Relaxed structures from a DFT study of interstitial Cl in amorphous In-Ga-Zn oxide (In:Ga:Zn = 3:1:1)

They can include metastable forms and reference structures, such as a clean host or a free molecule. Learned potentials proposed many of the starting structures, and made any amorphous part.

A periodic cell (ClGa14In42O98Zn14, charge -1), relaxed in r2SCAN:
169
Lattice="13.0419 0 0 0 13.0419 0 0 0 13.0419" pbc="T T T"
In 4.805 0.648 0.041
O 3.093 4.264 0.132
In 7.941 12.576 0.083
O 1.606 6.905 0.319
In 6.809 9.663 0.387
O 9.965 12.25 0.355
O 11.43 1.516 0.717
O 9.017 9.486 0.692
In 5.082 4.444 0.801
O 5.011 6.561 0.845
O 7.516 4.46 0.947
In 3.324 8.12 0.913
O 6.184 11.67 0.989
O 11.335 4.595 1.053
In 12.804 6.205 1.108
O 5.677 2.44 1.159
O 1.491 2.435 1.282
Ga 9.465 4.856 1.347
In 1.525 11.075 1.271
In 12.577 2.978 1.712
O 8.125 0.989 1.754
O 3.918 0.481 1.875
In 6.969 6.841 1.911
Ga 7.47 2.785 1.955
Zn 2.327 4.135 1.985
In 9.954 10.752 1.983
O 9.18 6.573 2.067
O 3.343 10.276 2.145
O 0.989 12.837 2.241
O 6.591 8.847 2.38
In 10.15 1.223 2.45
O 9.315 3.331 2.456
O 0.601 4.787 2.531
In 4.834 11.727 2.539
Zn 2.177 1.143 2.587
O 4.061 4.216 2.744
O 3.151 7.42 2.847
O 0.25 10.323 2.78
O 12.317 7.191 2.993
O 10.879 12.36 3.082
In 4.766 2.056 3.269
O 8.294 11.361 3.279
O 11.708 2.31 3.54
Zn 10.151 7.427 3.494
O 10.436 9.359 3.498
Zn 7.522 0.191 3.571
O 6.298 5.872 3.609
O 6.683 2.738 3.652
In 12.881 12.206 3.737
O 5.659 0.119 3.891
In 3.546 9.156 3.91
Ga 0.035 5.817 4.005
In 4.198 5.939 4.003
O 2.928 1.857 4.156
In 12.414 9.145 4.152
In 7.178 9.77 4.175
O 5.145 10.501 4.316
Zn 10.428 3.699 4.419
O 9.104 0.793 4.574
O 11.604 5.198 4.869
In 6.725 4.308 5.021
In 9.822 11.823 5.016
O 1.575 5.758 5.087
O 2.01 9.62 5.243
O 8.749 4.025 5.325
O 11.911 11.178 5.315
Zn 12.421 1.907 5.381
O 3.842 7.555 5.388
O 9.693 7.358 5.456
Zn 5.048 12.119 5.509
O 0.406 0.202 5.583
O 4.737 4.601 5.573
O 12.865 7.839 5.666
O 6.843 8.369 5.704
O 8.427 10.518 5.862
O 3.18 12.409 5.887
O 0.938 2.828 5.957
In 2.346 1.269 6.134
Zn 8.777 5.789 6.147
In 1.865 7.665 6.145
O 10.928 2.609 6.337
Ga 1.198 4.523 6.425
In 9.01 1.781 6.483
In 11.409 6.648 6.529
Zn 5.133 8.497 6.465
Ga 2.654 10.806 6.544
Zn 8.616 8.683 6.558
O 4.195 2.109 6.813
Ga 12.808 11.925 6.845
O 6.293 12.772 6.756
O 7.055 2.485 6.949
O 7.095 5.556 7.074
Ga 4.217 3.946 7.185
O 4.271 10.175 7.18
O 9.396 12.812 7.206
Zn 7.754 11.663 7.307
Ga 5.709 1.293 7.446
O 12.818 5.181 7.449
Cl 11.04 10.022 7.501
O 1.128 10.876 7.542
O 10.037 5.411 7.618
O 2.516 4.412 7.683
In 11.242 3.682 8.169
O 1.761 7.328 8.155
O 4.72 7.709 8.274
O 12.197 12.908 8.275
In 7.433 3.958 8.449
O 8.447 8.091 8.401
O 1.958 1.212 8.507
O 9.323 2.76 8.636
In 6.651 6.969 8.614
O 5.268 4.157 8.676
O 11.488 7.577 8.652
O 6.967 10.857 8.906
Zn 1.688 3.13 8.959
In 5.002 9.884 9.146
O 5.308 1.005 9.24
O 12.798 2.723 9.186
In 0.032 6.345 9.161
In 10.307 12.473 9.17
In 9.755 6.513 9.43
Ga 3.115 7.572 9.39
Zn 1.287 10.27 9.401
Ga 0.009 0.918 9.61
Ga 11.155 9.213 9.705
In 3.346 0.245 9.766
O 7.866 5.629 9.863
O 3.019 9.367 9.937
O 11.373 5.134 9.995
O 8.55 0.256 10.07
O 9.999 10.64 10.058
O 1.63 12.036 10.118
In 8.188 9.57 10.201
Ga 8.791 2.032 10.302
O 6.343 8.412 10.258
In 6.559 12.494 10.29
O 7.142 2.955 10.361
O 12.829 9.506 10.384
O 4.58 11.597 10.394
In 4.881 3.235 10.504
O 2.663 3.821 10.503
O 1.129 6.948 10.7
O 11.446 0.4 10.753
O 3.799 6.657 10.829
O 9.831 8.156 10.803
O 0.897 1.185 11.32
O 3.801 1.626 11.51
O 9.545 3.034 11.642
O 7.417 10.885 11.73
In 7.834 4.497 11.758
O 5.716 4.782 11.797
In 2.232 5.561 11.77
In 5.562 7.14 11.842
Zn 3.551 10.417 11.794
Ga 1.28 12.492 11.848
In 11.294 4.212 11.866
O 6.573 0.623 12.033
In 0.431 8.425 12.045
In 1.91 2.708 12.229
O 0.317 4.299 12.362
O 9.551 5.558 12.506
Ga 11.473 0.026 12.598
O 4.773 9.076 12.692
O 12.922 11.876 12.838
O 2.865 12.11 12.752
O 7.391 7.527 12.89
In 9.637 7.687 12.902
O 1.942 9.544 12.889
O 11.794 7.61 12.988

A periodic cell (ClGa14In42O98Zn14, charge -1), relaxed in HSE06:
169
Lattice="13.0419 0 0 0 13.0419 0 0 0 13.0419" pbc="T T T"
In 4.811 0.803 0.01
O 3.089 4.235 0.09
In 7.925 12.547 0.12
O 1.605 6.88 0.329
In 6.838 9.634 0.4
O 9.936 12.22 0.393
O 9.048 9.467 0.708
O 11.403 1.497 0.776
In 5.06 4.477 0.804
O 5.012 6.571 0.841
O 7.532 4.457 0.93
In 3.303 8.131 0.911
O 11.341 4.609 1.044
O 5.674 2.491 1.142
In 12.8 6.229 1.135
O 6.284 11.585 1.067
O 1.445 2.432 1.232
Ga 9.465 4.859 1.347
In 1.501 11.086 1.28
In 12.546 2.98 1.719
O 3.944 0.504 1.811
O 8.126 0.997 1.769
Ga 7.48 2.794 1.949
Zn 2.311 4.117 1.947
In 6.985 6.842 1.898
In 9.94 10.74 2.017
O 9.18 6.561 2.08
O 3.322 10.31 2.153
O 0.97 12.822 2.28
O 6.657 8.826 2.392
Zn 2.182 1.131 2.508
In 10.139 1.217 2.505
O 9.316 3.335 2.452
O 0.59 4.778 2.522
In 4.827 11.735 2.482
O 4.033 4.247 2.731
O 3.178 7.46 2.84
O 0.279 10.33 2.837
O 12.346 7.186 3.014
O 10.887 12.351 3.099
In 4.761 2.059 3.268
O 8.316 11.348 3.324
Zn 10.136 7.427 3.51
O 10.468 9.348 3.499
Zn 7.524 0.172 3.575
O 11.695 2.329 3.551
O 6.66 2.761 3.628
O 6.291 5.877 3.572
O 5.648 0.123 3.821
In 12.881 12.202 3.788
In 3.52 9.191 3.911
Ga 0.041 5.792 4.006
In 4.211 5.97 3.981
O 2.92 1.835 4.097
In 12.422 9.134 4.162
In 7.162 9.77 4.184
O 5.143 10.503 4.274
Zn 10.414 3.711 4.432
O 9.108 0.779 4.598
O 11.607 5.204 4.874
In 6.73 4.336 4.973
In 9.825 11.811 5.029
O 1.556 5.77 5.102
O 8.728 4.075 5.295
O 2.016 9.612 5.273
Zn 12.435 1.94 5.392
O 3.825 7.567 5.369
O 11.89 11.213 5.366
Zn 5.032 12.141 5.444
O 9.699 7.354 5.473
O 0.387 0.218 5.624
O 4.776 4.663 5.563
O 12.863 7.866 5.697
O 6.831 8.389 5.713
O 3.168 12.391 5.817
O 0.977 2.837 5.915
O 8.45 10.499 5.866
In 2.402 1.276 6.107
Zn 8.77 5.792 6.179
In 1.864 7.664 6.15
O 10.915 2.617 6.351
Ga 1.215 4.519 6.432
In 9.034 1.74 6.518
In 11.421 6.647 6.52
Zn 5.109 8.497 6.465
O 4.33 2.108 6.628
Zn 8.611 8.673 6.56
Ga 2.65 10.824 6.55
O 6.338 12.767 6.639
Ga 12.798 11.973 6.902
O 7.125 2.452 6.992
Ga 4.249 3.905 7.127
O 7.102 5.546 7.123
O 4.248 10.174 7.208
O 9.388 12.793 7.229
Zn 7.725 11.633 7.289
Ga 5.757 1.257 7.403
O 12.832 5.174 7.456
Cl 11.076 10.046 7.547
O 2.555 4.359 7.648
O 10.061 5.43 7.617
O 1.131 10.917 7.555
In 11.229 3.707 8.167
O 1.787 7.287 8.154
O 2.225 1.236 8.34
O 4.752 7.7 8.278
O 8.451 8.09 8.414
O 12.164 12.896 8.389
In 7.423 3.935 8.471
In 6.673 6.968 8.629
O 9.345 2.769 8.672
O 5.258 4.086 8.654
O 11.492 7.579 8.653
Zn 1.731 3.032 8.909
O 6.968 10.839 8.911
O 12.801 2.713 9.135
In 0.031 6.352 9.149
O 5.362 0.879 9.166
In 5.001 9.881 9.158
In 10.233 12.436 9.183
In 9.76 6.519 9.423
Ga 3.151 7.556 9.37
Zn 1.304 10.268 9.403
In 3.4 0.217 9.706
Ga 11.161 9.212 9.716
Ga 12.761 0.999 9.765
O 7.884 5.622 9.868
O 3.032 9.334 9.934
O 11.37 5.139 9.987
O 8.523 0.273 10.071
O 9.985 10.622 10.078
O 1.751 11.997 10.134
In 8.179 9.556 10.21
Ga 8.783 2.044 10.326
O 6.341 8.398 10.267
In 6.566 12.467 10.306
O 7.128 2.965 10.387
O 12.834 9.509 10.396
O 4.604 11.566 10.419
In 4.81 3.346 10.516
O 2.616 3.833 10.482
O 1.078 6.926 10.721
O 11.287 0.455 10.834
O 3.787 6.635 10.826
O 9.837 8.148 10.803
O 0.864 1.167 11.265
O 3.796 1.658 11.446
O 9.542 3.065 11.65
O 7.43 10.862 11.74
In 7.83 4.508 11.758
O 5.711 4.81 11.803
In 2.205 5.561 11.768
Zn 3.544 10.442 11.81
Ga 1.279 12.478 11.814
In 11.269 4.266 11.867
In 5.538 7.165 11.852
In 0.424 8.416 12.044
O 6.565 0.572 12.063
In 1.85 2.717 12.183
O 0.292 4.271 12.317
O 9.547 5.579 12.512
Ga 11.433 0.015 12.671
O 4.757 9.075 12.713
O 12.904 11.905 12.81
O 2.808 12.101 12.781
O 7.385 7.532 12.888
In 9.648 7.694 12.895
O 1.906 9.528 12.924
O 11.802 7.613 13.003
